Relaxed point defects in CuSCaSrScO3 (P4/nmm)

Each is one defect in a periodic cell, named by the atoms that it adds and removes. Nearby atoms may have rearranged, and its site needn't be the most stable one. Unless it was free, the lattice is the bulk crystal's, which may come from another functional.

Cu in place of one Sr atom (Ca16Cu17O48S16Sc16Sr15, charge -1), loosely relaxed in r2SCAN:
128
Lattice="7.9898 7.9898 0 -7.9898 7.9898 0 0 0 14.9565" pbc="T T T"
Cu -4.941 4.994 0.005
Cu -1 5.052 0
Cu 2.997 5.053 0.001
Cu 0.998 6.939 -0.001
Cu -5.002 9.049 -0.001
Cu -1.028 8.98 0.011
Cu 3.049 8.99 0.012
Cu 0.999 10.927 0.002
Cu -1.052 12.984 0.004
S 1.006 8.944 1.338
S 0.996 12.989 1.322
S 0.995 1.002 1.375
S -2.971 4.984 1.375
S 0.997 5.009 1.38
S 4.97 4.99 1.377
S -2.99 9.001 1.359
S 5.002 9 1.372
Ca -1.002 2.991 2.718
Ca -4.989 6.968 2.667
Ca -0.987 6.973 2.705
Ca 2.985 6.98 2.704
Ca -4.989 10.981 2.705
Ca -1.007 10.964 2.678
Ca 3.011 10.965 2.682
Ca -0.994 14.968 2.667
O 1.002 2.978 4.029
O -2.99 6.977 4.011
O 4.996 6.978 4.014
O -4.986 8.964 4.03
O 1 10.96 3.964
O -1 12.968 4.037
O 3 12.962 4.036
O -0.995 4.986 4.095
O 2.993 4.992 4.086
O -0.998 8.973 4.075
O 2.999 8.971 4.084
O 6.998 8.965 4.086
O -2.995 10.969 4.125
O 4.996 10.969 4.136
O 1 14.955 4.123
O 0.999 6.976 4.152
Sc -2.994 4.982 4.398
Sc 1 4.963 4.429
Sc -6.976 8.968 4.369
Sc -2.999 8.968 4.381
Sc 0.999 8.984 4.394
Sc 4.999 8.97 4.397
Sc 1.001 12.944 4.352
Sc -3.001 12.968 4.38
Sr 6.904 6.922 6.076
Sr -4.942 6.962 6.111
Sr -0.908 2.915 6.229
Sr -1.046 6.988 6.155
Sr 3.035 6.982 6.158
Sr -5.045 10.933 6.226
Sr -0.966 10.976 6.154
Sr 2.961 10.983 6.156
O 1.08 1.099 6.399
O 0.999 4.854 6.44
O -3.067 5.142 6.401
O 5.062 5.131 6.394
O -3.011 8.881 6.406
O 5.002 8.86 6.417
O 0.996 9.111 6.404
O 0.993 12.773 6.365
Cu -7.137 8.012 7.985
O -1.333 3.167 8.537
O -5.254 6.91 8.493
O -4.656 11.163 8.543
O -0.749 14.891 8.502
O -0.88 7.026 8.551
O 2.872 7.023 8.553
O -1.051 10.972 8.579
O 3.038 10.972 8.582
Sr -3.04 4.999 8.821
Sr 0.997 5.069 8.834
Sr 0.997 8.977 8.822
Sr -2.995 9.084 8.825
Sr 4.982 9.088 8.829
Sr 1.004 12.929 8.788
Sr -2.956 12.979 8.826
Sc -0.99 3.012 10.499
Sc 2.986 3.013 10.502
Sc -5.094 7.067 10.496
Sc -0.903 15.052 10.519
Sc -1.018 7.011 10.565
Sc 3.013 7.01 10.566
Sc -1.004 11.013 10.612
Sc 2.999 11.014 10.615
O -3.046 7.018 10.749
O 5.041 7.016 10.746
O 0.997 3.133 10.885
O -5.025 5.039 10.875
O -1.028 5.022 10.912
O 3.022 5.022 10.917
O 0.998 7.013 10.913
O -1.017 9.005 10.915
O 3.012 9.005 10.917
O 0.998 10.978 10.908
O -0.971 13.027 10.88
O -2.999 3.036 10.971
O -4.941 9.032 10.954
O 6.938 9.031 10.956
O -2.996 11.026 10.975
O -6.992 7.006 11.152
Ca 1.003 1.101 12.173
Ca -3.022 5.047 12.234
Ca 5.013 5.043 12.238
Ca 0.997 5.018 12.262
Ca -3.026 9.008 12.269
Ca 0.997 8.992 12.27
Ca 5.02 9.012 12.269
Ca 1.002 13.005 12.305
S -0.985 3.036 13.639
S 2.986 3.037 13.646
S -0.998 7.014 13.594
S 2.996 7.018 13.598
S -0.992 10.996 13.634
S 2.996 10.996 13.637
S -4.952 7.008 13.669
S 6.946 7.007 13.664
Cu -2.97 3.013 14.949
Cu -6.992 7.048 14.946
Cu -2.945 6.99 14.947
Cu 4.942 6.992 14.947
Cu -3.007 11.013 14.949
Cu -0.988 1.058 14.953
Cu 0.998 3.044 14.954

Cu in place of one Ca atom (Ca15Cu17O48S16Sc16Sr16, charge -1), relaxed in r2SCAN:
128
Lattice="7.9898 7.9898 0 -7.9898 7.9898 0 0 0 14.9565" pbc="T T T"
Cu -2.938 6.989 0.01
Cu 0.998 6.999 0.008
Cu 4.935 6.99 0.01
Cu -0.947 8.988 0.008
Cu 2.945 8.988 0.007
Cu -2.94 10.986 0.01
Cu 0.997 11.009 0.006
Cu 4.937 10.986 0.01
Cu -0.966 4.999 0.08
Cu 2.96 5 0.081
Cu -0.956 12.986 0.082
Cu 2.945 12.985 0.086
S 0.997 0.998 1.345
S -2.967 8.986 1.348
S -3.001 4.994 1.352
S 0.996 5.048 1.363
S 4.994 4.993 1.352
S 0.999 8.997 1.37
S 4.96 8.986 1.35
S 0.994 12.937 1.375
Ca -0.978 3 2.676
Ca 2.97 3 2.676
Ca -5.019 6.987 2.679
Ca -0.98 6.995 2.706
Ca 2.974 6.996 2.707
Ca -0.981 10.981 2.708
Ca 2.974 10.98 2.708
Ca -0.978 14.977 2.68
O -0.988 0.998 4.019
O -2.993 2.995 4.046
O -5.008 8.989 4.023
O -3.003 10.985 4.046
O 0.996 2.997 4.074
O -0.999 4.998 4.059
O 2.992 4.998 4.054
O -3.002 6.991 4.052
O 0.997 6.999 4.1
O 4.995 6.991 4.054
O -1.003 8.988 4.088
O 2.997 8.988 4.096
O 0.997 10.977 4.106
O -0.999 12.979 4.062
O 2.992 12.979 4.056
O 0.997 14.981 4.078
Sc 0.996 0.999 4.41
Sc -2.998 4.992 4.374
Sc 0.997 4.997 4.385
Sc 4.991 4.992 4.375
Sc -3.014 8.988 4.378
Sc 0.996 8.987 4.431
Sc 5.008 8.989 4.38
Sc 0.997 12.979 4.388
Sr -0.999 3.006 6.18
Sr 2.993 3.004 6.178
Sr -4.996 6.981 6.177
Sr -0.996 6.972 6.16
Sr 2.99 6.972 6.16
Sr -1.001 11.003 6.16
Sr 2.994 11.004 6.16
Sr -1 14.971 6.178
O 0.986 0.996 6.419
O -3.004 4.987 6.397
O 1.005 5.026 6.4
O 4.98 4.986 6.397
O -3.055 8.993 6.393
O 0.986 8.983 6.437
O 5.068 8.994 6.394
O 1.007 12.956 6.402
O -0.926 3.076 8.58
O 2.925 3.064 8.579
O -5.058 6.918 8.577
O -1.031 6.988 8.565
O 3.028 6.999 8.564
O -1.025 10.981 8.566
O 3.021 10.972 8.565
O -0.935 14.9 8.579
Sr -2.994 4.994 8.844
Sr 0.997 4.974 8.834
Sr 4.999 4.999 8.845
Sr -2.942 8.981 8.827
Sr 4.932 8.984 8.825
Sr 0.997 12.998 8.835
Sr 0.998 1.002 8.87
Sr 0.999 8.991 8.856
Sc -0.989 2.972 10.61
Sc -4.999 7.008 10.606
Sc -0.998 6.973 10.59
Sc 2.995 6.974 10.589
Sc 6.999 7.013 10.61
Sc -4.999 10.965 10.607
Sc -0.997 11.001 10.59
Sc 2.995 11 10.589
O -4.613 8.987 10.691
O 6.607 8.988 10.676
O 0.998 7.21 10.847
O -2.999 3.239 10.879
O -0.761 4.982 10.904
O 2.757 4.983 10.896
O -2.992 6.744 10.884
O 4.99 6.748 10.885
O -1.196 8.988 10.872
O 3.19 8.988 10.877
O 0.999 10.77 10.857
O -2.992 11.231 10.88
O -0.762 12.993 10.901
O 2.758 12.991 10.894
O 1.002 2.715 10.986
O -6.989 7.27 10.977
Cu -6.935 8.987 12.055
Ca -2.993 4.99 12.341
Ca -2.986 8.986 12.3
Ca 1.001 8.987 12.301
Ca 4.986 8.986 12.296
Ca -2.993 12.983 12.341
Ca 1 4.937 12.367
Ca 1 13.033 12.361
S -1.069 3.042 13.622
S -4.927 6.941 13.62
S 6.923 6.941 13.621
S -0.985 7.003 13.597
S 2.981 7.001 13.597
S -4.926 11.034 13.621
S -0.986 10.975 13.601
S 2.982 10.976 13.6
Cu 0.998 2.309 14.286
Cu -6.992 7.67 14.292
Cu -4.903 8.985 14.948
Cu 6.894 8.984 14.947

Cu in place of one Ca atom (Ca15Cu17O48S16Sc16Sr16, charge -2, atomic moments summing to 0.7 μB), loosely relaxed in r2SCAN:
128
Lattice="7.9898 7.9898 0 -7.9898 7.9898 0 0 0 14.9565" pbc="T T T"
Cu -2.94 6.989 0.043
Cu 0.999 6.997 0.018
Cu 4.937 6.99 0.044
Cu -4.954 8.986 0.01
Cu -0.95 8.988 0.018
Cu 2.947 8.988 0.017
Cu 6.951 8.986 0.009
Cu 0.999 10.97 0.017
Cu -0.995 5.058 0.089
Cu 2.992 5.058 0.089
Cu -2.94 10.988 0.052
Cu 4.938 10.988 0.051
Cu -0.995 12.917 0.088
Cu 2.992 12.917 0.089
S -2.983 8.986 1.346
S 4.978 8.987 1.347
S 0.999 0.998 1.392
S -2.995 4.995 1.405
S 4.994 4.996 1.405
S 0.997 5.075 1.386
S 1 8.986 1.394
S 0.998 12.897 1.384
Ca -0.96 2.997 2.67
Ca 2.955 2.997 2.669
Ca -5.033 6.991 2.668
Ca -0.971 6.992 2.719
Ca 2.965 6.993 2.72
Ca -0.969 10.985 2.72
Ca 2.965 10.984 2.72
Ca -0.96 14.98 2.669
O -0.995 0.998 4.032
O -5 8.989 4.042
O -2.996 10.985 4.048
O 0.998 3.002 4.081
O -0.995 4.997 4.078
O 2.99 4.996 4.072
O -2.997 6.992 4.056
O 0.997 6.996 4.135
O 4.991 6.991 4.057
O -0.996 8.988 4.074
O 2.992 8.988 4.082
O 0.998 10.981 4.14
O 4.991 10.985 4.05
O -0.995 12.982 4.078
O 2.99 12.981 4.071
O 0.999 14.976 4.075
Sc 0.996 0.999 4.392
Sc -2.997 4.993 4.368
Sc 0.998 4.993 4.412
Sc 4.992 4.993 4.368
Sc -3.006 8.989 4.373
Sc 0.998 8.989 4.447
Sc 5.002 8.989 4.376
Sc 0.998 12.984 4.413
Sr -1.006 2.994 6.163
Sr -4.984 6.992 6.167
Sr -0.999 6.973 6.172
Sr 2.991 6.973 6.17
Sr 6.985 6.999 6.164
Sr -4.984 10.989 6.165
Sr -0.998 11.002 6.168
Sr 2.989 11.003 6.168
O 0.99 0.995 6.407
O -3.009 4.984 6.392
O 1.007 4.997 6.425
O 4.985 4.989 6.392
O -3.017 8.999 6.386
O 0.981 8.98 6.447
O 5.035 8.995 6.389
O 1.008 12.995 6.425
O 3.007 3.046 8.563
O -1.014 3.065 8.564
O -4.962 6.939 8.563
O -1.022 6.988 8.569
O 3.021 6.999 8.568
O -1.006 10.99 8.569
O 3.008 10.975 8.567
O -1.034 14.904 8.563
Sr 1 1 8.85
Sr -2.994 5.004 8.847
Sr 4.989 4.993 8.848
Sr -2.946 8.984 8.823
Sr 4.934 8.985 8.823
Sr 0.997 4.936 8.87
Sr 1.003 8.992 8.86
Sr 0.998 13.044 8.871
Sc -1.004 2.973 10.601
Sc -4.99 7.015 10.6
Sc -0.997 6.975 10.593
Sc 2.992 6.975 10.591
Sc 6.986 7.015 10.6
Sc -4.989 10.964 10.601
Sc -0.997 11.002 10.593
Sc 2.993 11.001 10.591
O -4.572 8.99 10.717
O 6.567 8.989 10.708
O 0.998 2.704 10.77
O 0.997 7.247 10.849
O -6.992 7.288 10.756
O -3.011 3.28 10.871
O -0.726 4.983 10.896
O 2.717 4.984 10.889
O -2.984 6.712 10.882
O 4.979 6.712 10.88
O -1.231 8.989 10.867
O 3.224 8.988 10.875
O 0.998 10.736 10.86
O -2.983 11.27 10.872
O -0.726 12.995 10.895
O 2.719 12.994 10.886
Cu -6.987 8.987 11.975
Ca -2.99 8.986 12.334
Ca 1.001 8.988 12.32
Ca 4.988 8.986 12.332
Ca -2.991 4.992 12.364
Ca 0.998 4.954 12.389
Ca -2.994 12.982 12.364
Ca 0.999 13.005 12.387
S 3.083 3.129 13.649
S -4.906 6.852 13.646
S -0.98 7.024 13.6
S 2.977 7.021 13.599
S -0.983 10.952 13.601
S 2.98 10.954 13.601
S -1.087 14.846 13.648
S -1.086 3.126 13.651
Cu 1 2.213 14.073
Cu -6.99 7.749 14.065

Cu in place of one Sc atom (Ca16Cu17O48S16Sc15Sr16, charge -1, atomic moments summing to 1 μB), relaxed in r2SCAN:
128
Lattice="7.9898 7.9898 0 -7.9898 7.9898 0 0 0 14.9565" pbc="T T T"
Cu -2.985 2.99 0
Cu -4.995 5.003 0.015
Cu -0.991 4.98 0.014
Cu 2.993 4.979 0.014
Cu -3.003 6.994 0
Cu 5.004 6.994 0
Cu -0.992 8.987 0.007
Cu 2.992 8.986 0.007
Cu -3.004 10.98 0
Cu -0.993 12.993 0.015
S -2.993 4.992 1.321
S 1.001 4.983 1.34
S -6.99 8.987 1.265
S -3 8.988 1.344
S 5 8.988 1.344
S -2.995 12.981 1.321
S 1 12.992 1.339
S 1 8.987 1.355
Ca -0.96 2.96 2.715
Ca 2.959 2.959 2.715
Ca -5.031 7.027 2.714
Ca -1 6.986 2.69
Ca 2.999 6.986 2.69
Ca -1.001 10.988 2.69
Ca 3 10.988 2.69
Ca -0.96 15.016 2.714
O -0.994 4.996 4.02
O 2.993 4.994 4.02
O -2.995 6.994 4.018
O 4.992 6.994 4.017
O -2.993 10.982 4.023
O 4.993 10.981 4.022
O -0.994 12.982 4.017
O 2.993 12.98 4.017
O -0.951 0.997 4.119
O 0.999 2.949 4.116
O -6.989 7.035 4.118
O 1 6.982 4.071
O -5.039 8.988 4.119
O -1.006 8.986 4.076
O 3.005 8.988 4.076
O 0.998 10.993 4.067
Cu -6.99 8.986 4.188
Sc -2.996 4.993 4.384
Sc 0.999 4.969 4.378
Sc 4.995 4.994 4.384
Sc -3.02 8.987 4.375
Sc 0.999 8.988 4.396
Sc 5.019 8.987 4.375
Sc 0.999 13.004 4.376
Sr -0.842 2.84 6.12
Sr 2.84 2.841 6.121
Sr -1.03 6.968 6.129
Sr 3.03 6.966 6.129
Sr -5.14 7.14 6.121
Sr 7.138 7.139 6.12
Sr -1.024 11.01 6.128
Sr 3.023 11.011 6.128
O -3.001 4.997 6.385
O 0.999 4.978 6.396
O -3.011 8.989 6.396
O 1 8.988 6.408
O 5.01 8.988 6.396
O -2.99 12.987 6.385
O 0.999 12.998 6.395
O -6.991 8.987 6.578
O -1.006 6.98 8.546
O 3.005 6.984 8.545
O -1.002 10.994 8.545
O 3.002 10.989 8.545
O -1.007 3.004 8.571
O -4.986 6.986 8.572
O -4.984 10.99 8.571
O -1.003 14.971 8.572
Sr -3 4.99 8.764
Sr 1.003 4.972 8.8
Sr -3.017 8.99 8.801
Sr 0.997 8.983 8.804
Sr 5.021 8.99 8.801
Sr -2.997 12.98 8.764
Sr 1.003 13.009 8.8
Sr -6.992 8.983 8.906
Sc -1.004 3.001 10.586
Sc -4.987 6.984 10.587
Sc -0.998 6.989 10.562
Sc 2.998 6.989 10.561
Sc -4.986 10.991 10.585
Sc -0.999 10.985 10.562
Sc 2.999 10.986 10.562
Sc -1.003 14.974 10.587
O 1 2.997 10.907
O -0.996 4.997 10.908
O 2.996 4.997 10.91
O -6.99 6.988 10.914
O -2.99 6.992 10.909
O 1 6.992 10.893
O 4.99 6.992 10.909
O -4.99 8.988 10.907
O -0.995 8.987 10.89
O 2.995 8.987 10.889
O 6.99 8.987 10.908
O -2.99 10.983 10.912
O 1 10.983 10.89
O 4.99 10.983 10.912
O -0.995 12.977 10.908
O 2.995 12.977 10.91
Ca 1 0.999 12.292
Ca -2.995 4.992 12.27
Ca 0.999 4.998 12.267
Ca -2.988 8.987 12.267
Ca 1 8.987 12.259
Ca 4.988 8.987 12.267
Ca -2.995 12.982 12.269
Ca 1 12.975 12.268
S -1.002 2.998 13.595
S -4.986 6.987 13.596
S -0.993 6.994 13.616
S 2.994 6.994 13.616
S 6.986 6.986 13.595
S -4.987 10.988 13.595
S -0.993 10.98 13.616
S 2.993 10.98 13.616
Cu 1 3.01 14.928
Cu 1 6.993 14.947
Cu -4.969 8.988 14.949
Cu 6.97 8.988 14.949
Cu 1 10.979 14.947
Cu 1 14.964 14.926

Sc in place of one O atom (Ca16Cu16O47S16Sc17Sr16, charge +1), relaxed in r2SCAN:
128
Lattice="7.9898 7.9898 0 -7.9898 7.9898 0 0 0 14.9565" pbc="T T T"
Cu -1.059 8.988 -0.001
S -2.971 4.984 1.311
S 1.036 4.963 1.338
S -3.06 8.99 1.331
S 1.017 8.989 1.268
S -2.977 12.994 1.313
S 1.03 13.015 1.331
S 0.951 1 1.44
S 5.12 8.988 1.4
Ca -0.954 14.819 2.546
Ca -0.95 3.156 2.554
Ca 3.105 7.045 2.646
Ca -0.988 7.05 2.622
Ca -0.989 10.931 2.622
Ca 3.104 10.935 2.645
Ca 2.932 2.933 2.707
Ca -5.057 7.061 2.703
O 1.078 7.034 3.892
O 1.082 10.95 3.895
O -2.809 2.982 4.048
O -4.961 4.987 3.993
O 3.032 5.014 4.001
O -0.969 5.131 3.998
O -3.035 7.02 3.978
O -0.971 8.992 4.04
O -3.037 10.963 3.979
O -0.969 12.847 3.999
O 0.888 3.002 4.073
O 5.19 7.01 4.051
O 3.087 8.988 4.053
O 0.878 14.982 4.064
O -5.033 8.99 4.239
Sc -2.983 5.031 4.281
Sc 1.054 5.07 4.268
Sc 1.061 8.991 4.299
Sc 1.054 12.914 4.268
Sc -2.981 12.951 4.29
Sc -2.989 8.992 4.37
Sc 0.976 0.998 4.642
Sc 5.059 8.99 4.552
O -0.972 1.015 5.178
Sr -0.92 3.529 5.984
Sr -0.916 14.466 5.977
Sr -4.87 6.898 6.146
Sr -0.943 7.103 6.112
Sr -0.948 10.884 6.114
Sr 2.964 7.021 6.173
Sr 2.972 10.959 6.174
Sr -4.873 11.075 6.151
O -2.979 5.082 6.333
O 0.993 5.231 6.313
O 1.025 8.995 6.345
O 0.995 12.758 6.315
O -2.97 12.901 6.341
O -2.845 8.99 6.38
O 4.655 8.984 6.535
Sc -0.983 1.005 7.214
O -1.505 2.698 8.421
O 6.578 7.313 8.429
O -0.92 7.041 8.543
O -0.92 10.943 8.548
O 2.879 6.911 8.63
O -4.741 6.955 8.584
O -4.722 11.007 8.584
O 2.87 11.059 8.635
Sr -3.046 4.942 8.786
Sr 1.088 5.04 8.77
Sr 4.954 5.025 8.793
Sr -6.444 8.976 8.816
Sr -2.842 8.993 8.795
Sr 0.921 8.988 8.817
Sr 1.089 12.94 8.775
Sr 4.545 8.988 8.949
Sc -1.051 2.886 10.4
Sc 6.946 7.1 10.419
Sc -0.988 6.947 10.561
Sc -4.913 6.971 10.608
Sc -4.915 10.999 10.604
Sc -0.988 11.027 10.57
O 1.002 2.933 10.654
O -1.016 4.9 10.697
Sc 2.936 6.963 10.69
O -6.985 7.05 10.67
Sc 2.937 11.009 10.696
O -1.016 13.072 10.703
O -0.97 8.986 10.834
O 4.959 7.049 10.919
O -4.894 8.986 10.875
O 2.842 8.986 10.875
O 4.959 10.925 10.936
O -4.995 5.006 10.964
O 2.996 4.976 10.958
O -2.944 6.947 11.004
O 0.959 6.901 11.032
O -2.945 11.027 11.005
O 0.96 11.071 11.038
O 6.982 8.991 11.051
Ca 1 1.002 12.206
Ca 0.941 4.877 12.224
Ca 0.945 13.094 12.233
Ca -2.948 4.932 12.271
Ca 5.037 5.051 12.27
Ca -2.949 8.986 12.278
Ca 0.934 8.983 12.313
Ca 5.017 8.988 12.325
S -0.97 3.01 13.606
S 2.946 2.971 13.582
S -5.04 7.018 13.585
S -1.017 6.977 13.623
S 3.023 6.988 13.637
S -1.021 10.994 13.622
S 3.022 10.989 13.641
S -0.972 14.964 13.604
Cu -0.934 0.998 14.933
Cu 1.006 2.927 14.949
Cu 0.998 6.931 14.939
Cu -3.039 6.992 14.94
Cu -6.984 7.061 14.948
Cu 4.998 7.054 14.947
Cu -5.057 8.989 14.943
Cu 3.058 8.988 14.946
Cu 4.999 10.923 14.949
Cu -3.046 10.985 14.942
Cu 0.995 11.042 14.937
Cu 3.001 4.933 14.95
Cu -0.941 4.996 14.953
Cu -4.988 5.055 14.951
Cu -0.962 12.968 14.951

Sc in place of one O atom (Ca16Cu16O47S16Sc17Sr16, charge +3), loosely relaxed in r2SCAN:
128
Lattice="7.9898 7.9898 0 -7.9898 7.9898 0 0 0 14.9565" pbc="T T T"
Cu -1.01 8.986 0
Cu 4.995 10.917 -0.001
S -2.986 4.986 1.326
S 1.025 4.978 1.32
S 5.002 5.003 1.325
S -3.035 8.987 1.332
S 1.046 8.989 1.298
S 1.025 13 1.318
S 5.117 8.988 1.431
S 0.934 0.999 1.458
Ca -0.961 3.185 2.518
Ca -0.96 14.793 2.516
Ca 3.098 7.047 2.643
Ca -0.976 7.058 2.621
Ca -0.975 10.919 2.62
Ca 3.1 10.929 2.644
Ca -5.026 7.038 2.666
Ca -5.028 10.94 2.666
O 1.097 7.035 3.923
O 1.103 10.943 3.924
O -4.951 4.98 3.984
O 3.038 5.012 3.989
O -0.96 5.146 4
O -3.038 7.016 3.988
O -3.041 10.962 3.982
O -0.959 12.827 4
O -2.776 2.978 4.06
O 0.873 3 4.086
O 5.219 7.008 4.057
O -0.969 8.991 4.067
O 3.104 8.986 4.138
O 0.872 14.978 4.085
O -5.047 8.988 4.211
Sc -2.98 5.033 4.276
Sc 1.069 5.074 4.256
Sc -2.995 8.99 4.346
Sc 1.058 8.989 4.332
Sc -2.979 12.945 4.274
Sc 1.071 12.903 4.254
Sc 0.947 0.999 4.493
Sc 5.077 8.987 4.506
O -0.961 1.001 5.184
Sr -0.906 3.549 5.941
Sr -0.905 14.429 5.939
Sr -4.824 6.925 6.124
Sr -0.967 7.097 6.11
Sr -0.964 10.881 6.111
Sr -4.822 11.051 6.125
Sr 2.951 7.009 6.177
Sr 2.95 10.97 6.177
O -2.94 5.062 6.335
O 1.012 5.148 6.323
O 1.018 12.834 6.322
O -2.934 12.909 6.333
O -2.928 8.995 6.374
O 1.022 8.988 6.37
O 4.768 8.987 6.587
Sc 6.774 8.986 7.219
O -1.112 2.64 8.356
O 6.881 7.342 8.356
O -0.983 7.031 8.542
O -0.976 10.954 8.543
O -4.857 6.947 8.571
O 2.869 6.965 8.631
O -4.86 11.036 8.571
O 2.869 11.008 8.632
Sr 4.941 4.947 8.797
Sr -3.05 5.044 8.799
Sr 1.089 5.083 8.802
Sr -2.9 8.988 8.804
Sr 0.901 8.992 8.825
Sr 1.089 12.892 8.802
Sr -6.579 8.99 8.942
Sr 4.477 8.988 9.025
Sc -1.024 2.898 10.435
Sc 6.967 7.09 10.436
Sc -4.941 6.973 10.621
Sc -1.004 6.957 10.567
Sc -4.942 11.006 10.621
Sc -1.003 11.023 10.568
O 0.996 2.935 10.725
O -1.021 4.904 10.691
Sc 2.926 6.964 10.702
O -6.993 7.055 10.726
Sc 2.925 11.013 10.703
O -1.018 13.075 10.697
O 4.968 7.063 10.817
O -0.997 8.99 10.835
O 4.967 10.914 10.818
O -4.903 8.99 10.859
O 2.857 8.988 10.924
O -5.003 5.003 10.958
O 2.986 4.985 10.963
O -2.969 6.935 10.969
O 0.95 6.912 10.999
O -2.968 11.044 10.966
O 0.951 11.066 11.005
O 6.987 8.989 11.052
Ca 0.989 0.999 12.271
Ca -2.957 4.937 12.265
Ca 0.935 4.905 12.257
Ca 5.033 5.051 12.266
Ca -2.957 8.99 12.28
Ca 0.926 8.988 12.313
Ca 5.014 8.988 12.327
Ca 0.936 13.074 12.258
S -0.992 3.022 13.616
S 2.953 2.974 13.606
S -5.036 7.013 13.606
S -1.009 6.985 13.606
S 3.033 6.995 13.628
S -1.01 10.99 13.608
S 3.034 10.984 13.628
S -0.992 14.956 13.617
Cu -0.95 0.999 14.941
Cu -4.976 5.015 14.947
Cu 3.009 4.974 14.944
Cu -3.007 6.996 14.933
Cu 0.997 6.981 14.936
Cu -5.031 8.989 14.941
Cu -3.009 10.981 14.935
Cu 0.999 10.995 14.936
Cu 0.999 2.927 14.953
Cu -0.997 5.042 14.952
Cu -6.99 7.061 14.952
Cu 4.995 7.06 14.955
Cu 3.062 8.989 14.95
Cu -0.997 12.933 14.952

Sc in place of one O atom (Ca16Cu16O47S16Sc17Sr16, charge +5), loosely relaxed in r2SCAN:
128
Lattice="7.9898 7.9898 0 -7.9898 7.9898 0 0 0 14.9565" pbc="T T T"
Cu -1.067 8.988 0.002
S -2.963 5.001 1.316
S 1.044 5.005 1.268
S 1.026 8.989 1.263
S -2.966 12.98 1.316
S 1.042 12.974 1.268
S -3.092 8.99 1.406
S -6.976 8.989 1.536
S 5.115 8.989 1.458
Ca -0.919 3.245 2.445
Ca -0.921 14.734 2.447
Ca 3.033 3.181 2.508
Ca -4.956 6.811 2.509
Ca 3.012 7.076 2.543
Ca 3.012 10.902 2.544
Ca -1.021 7.093 2.621
Ca -1.021 10.886 2.621
O 3.069 5.164 3.949
O 1.075 7.061 3.891
O 1.076 10.918 3.894
O 3.067 12.815 3.946
O 0.935 3.025 4.011
O -0.951 5.205 4.019
O -3.177 7.01 4.039
O -3.176 10.969 4.036
O -0.951 12.776 4.017
O 0.935 14.956 4.012
O -2.528 2.924 4.112
O 5.462 7.065 4.118
O -1.03 8.989 4.06
O 3.13 8.989 4.119
Sc 1.078 5.108 4.219
Sc 1.076 12.873 4.22
Sc -2.955 4.988 4.272
Sc -6.944 8.99 4.253
Sc 1.015 8.989 4.332
Sc -2.953 12.99 4.275
Sc 5.052 8.991 4.443
Sc -3.07 8.99 4.473
O -5.158 8.991 4.973
O -0.352 1.002 5.761
Sr -0.854 3.548 5.956
Sr -0.848 14.429 5.958
Sr 3.107 3.229 6.106
Sr -4.888 6.76 6.104
Sr -0.979 7.106 6.127
Sr -0.986 10.877 6.128
Sr 2.919 7.02 6.182
Sr 2.93 10.957 6.183
O -2.963 5.007 6.327
O 1.108 5.074 6.297
O 1.11 12.897 6.297
O -2.96 12.975 6.33
O -2.658 8.988 6.432
O 1.038 8.993 6.355
O 4.779 8.986 6.55
Sc 6.581 8.994 7.375
O -0.978 2.669 8.377
O 7.009 7.328 8.374
O -4.956 7.016 8.543
O -4.958 10.963 8.544
O -0.954 6.916 8.551
O 2.826 6.981 8.64
O 2.821 10.993 8.641
O -0.944 11.056 8.551
Sr 4.932 4.94 8.82
Sr -3.059 5.037 8.818
Sr 1.036 5.103 8.814
Sr -2.955 8.991 8.804
Sr 0.864 8.985 8.817
Sr 1.037 12.876 8.814
Sr -6.628 8.987 8.945
Sr 4.34 8.989 9.07
Sc -1.035 2.902 10.471
Sc 6.955 7.086 10.469
Sc -1.017 6.944 10.572
Sc -4.979 6.979 10.604
Sc -4.979 10.997 10.605
Sc -1.017 11.032 10.572
Sc 2.89 6.953 10.722
Sc 2.891 11.022 10.723
O 0.973 2.943 10.766
O -1.072 4.896 10.767
O -7.017 7.045 10.766
O 4.942 7.093 10.784
O -0.995 8.988 10.775
O 4.942 10.883 10.788
O -1.07 13.081 10.762
O -5.002 5.011 10.937
O 2.989 4.975 10.939
O -2.998 6.963 10.913
O -4.98 8.988 10.873
O 2.79 8.988 10.924
O -2.997 11.013 10.912
O 0.925 6.875 11.042
O 0.925 11.1 11.043
O 6.982 8.989 11.064
Ca -2.978 8.988 12.231
Ca 0.983 0.999 12.28
Ca 0.921 4.882 12.271
Ca -2.977 4.952 12.253
Ca 5.014 5.036 12.251
Ca 0.884 8.988 12.304
Ca 5.003 8.988 12.326
Ca 0.921 13.095 12.269
S 2.96 2.978 13.607
S -5.03 7.008 13.608
S -1.038 7.015 13.59
S 3.047 6.995 13.615
S -1.039 10.962 13.589
S 3.047 10.983 13.616
S -0.972 3.003 13.669
S -0.972 14.974 13.667
Cu -0.988 0.998 14.937
Cu 1.042 2.836 14.947
Cu -4.935 4.993 14.862
Cu 3.056 4.995 14.859
Cu -0.999 5.065 14.872
Cu 0.974 6.986 14.88
Cu -2.995 7.056 14.862
Cu 4.991 7.06 14.949
Cu -6.949 7.152 14.947
Cu -4.921 8.988 14.857
Cu 3.026 8.988 14.862
Cu -2.995 10.922 14.862
Cu 4.991 10.918 14.95
Cu 0.971 10.991 14.878
Cu -1.001 12.911 14.872
